Relaxed crystal structures

ZnMo2O4 (C2/m), relaxed in r2SCAN+U:
{"group": "C2/m", "cell": {"a": 10.496, "b": 6.475, "c": 5.337, "beta": 93.5}, "sites": [["Zn", "4i", 0.1763, 0, 0.4361], ["Mo", "2a", 0, 0, 0], ["Mo", "2b", 0, 0.5, 0], ["Mo", "4e", 0.25, 0.25, 0], ["O", "4i", 0.1665, 0, 0.7837], ["O", "4i", 0.3265, 0, 0.2161], ["O", "8j", 0.0884, 0.24, 0.2174]]}

ZnMo2O4 (Pmma), relaxed in r2SCAN+U:
{"group": "Pmma", "cell": {"a": 6.04, "b": 3.193, "c": 8.773}, "sites": [["Zn", "2f", 0.25, 0.5, 0.6203], ["Mo", "2b", 0, 0.5, 0], ["Mo", "2e", 0.25, 0, 0.2777], ["O", "2e", 0.25, 0, 0.0154], ["O", "2e", 0.25, 0, 0.5054], ["O", "4j", 0.0152, 0.5, 0.2393]]}

ZnMo2O4 (Pbcm), relaxed in r2SCAN+U:
{"group": "Pbcm", "cell": {"a": 5.352, "b": 5.78, "c": 11.154}, "sites": [["Zn", "4d", 0.2037, 0.5724, 0.25], ["Mo", "8e", 0.7472, 0.4556, 0.0695], ["O", "4c", 0.0582, 0.25, 0], ["O", "8e", 0.5994, 0.1156, 0.1068], ["O", "4d", 0.8793, 0.4414, 0.25]]}

ZnMo2O4 (C2/c), relaxed in r2SCAN+U:
{"group": "C2/c", "cell": {"a": 23.277, "b": 5.426, "c": 5.623, "beta": 106.6}, "sites": [["Zn", "8f", 0.0436, 0.1903, 0.9915], ["Mo", "8f", 0.128, 0.7363, 0.1089], ["Mo", "8f", 0.1963, 0.7511, 0.7688], ["O", "8f", 0.0448, 0.8469, 0.1337], ["O", "8f", 0.1052, 0.6143, 0.7248], ["O", "8f", 0.1617, 0.0519, 0.9398], ["O", "8f", 0.217, 0.5922, 0.1309]]}

ZnMo2O4 (C2/c), relaxed in r2SCAN:
{"group": "C2/c", "cell": {"a": 22.982, "b": 5.187, "c": 5.413, "beta": 103.43}, "sites": [["Zn", "8f", 0.0409, 0.194, 0.9891], ["Mo", "8f", 0.134, 0.7108, 0.131], ["Mo", "8f", 0.1888, 0.7135, 0.7746], ["O", "8f", 0.0479, 0.836, 0.1295], ["O", "8f", 0.0984, 0.6228, 0.7428], ["O", "8f", 0.1606, 0.055, 0.9535], ["O", "8f", 0.2253, 0.6214, 0.1582]]}

ZnMo2O4 (C2/c), relaxed in r2SCAN+U:
{"group": "C2/c", "cell": {"a": 24.182, "b": 5.266, "c": 5.845, "beta": 108.81}, "sites": [["Zn", "8f", 0.0404, 0.188, 0.1198], ["Mo", "8f", 0.1321, 0.7392, 0.0945], ["Mo", "8f", 0.1965, 0.7515, 0.766], ["O", "8f", 0.045, 0.8539, 0.9799], ["O", "8f", 0.1097, 0.6041, 0.7271], ["O", "8f", 0.1629, 0.0597, 0.9301], ["O", "8f", 0.2187, 0.5934, 0.1279]]}

ZnMo2O4 (P2), relaxed in r2SCAN+U:
{"group": "P2", "cell": {"a": 5.17, "b": 3.243, "c": 5.273, "beta": 101.87}, "sites": [["Zn", "1a", 0, 0, 0], ["Mo", "1b", 0, 0.643, 0.5], ["Mo", "1d", 0.5, 0.2142, 0.5], ["O", "2e", 0.1918, 0.1491, 0.7261], ["O", "2e", 0.2874, 0.7229, 0.2758]]}
